Relaxed crystal structures

Fe3Ir4 (I4/mmm), relaxed in r2SCAN:
{"group": "I4/mmm", "cell": {"a": 2.771, "c": 24.396}, "sites": [["Fe", "2a", 0, 0, 0], ["Fe", "4e", 0, 0, 0.2813], ["Ir", "4e", 0, 0, 0.1507], ["Ir", "4e", 0, 0, 0.4283]]}

Fe3Ir4 (C2/m), relaxed in r2SCAN:
{"group": "C2/m", "cell": {"a": 8.218, "b": 3.818, "c": 6.082, "beta": 100.67}, "sites": [["Fe", "2a", 0, 0, 0], ["Fe", "4i", 0.427, 0, 0.2877], ["Ir", "4i", 0.1403, 0, 0.4236], ["Ir", "4i", 0.7134, 0, 0.1419]]}

Fe2Ir3 (I4/mmm), relaxed in r2SCAN:
{"group": "I4/mmm", "cell": {"a": 2.733, "c": 17.987}, "sites": [["Ir", "2a", 0, 0, 0], ["Fe", "4e", 0, 0, 0.4025], ["Ir", "4e", 0, 0, 0.1972]]}

Fe3Ir2 (I4/mmm), relaxed in r2SCAN:
{"group": "I4/mmm", "cell": {"a": 2.952, "c": 15.187}, "sites": [["Fe", "2a", 0, 0, 0], ["Ir", "4e", 0, 0, 0.398], ["Fe", "4e", 0, 0, 0.2037]]}
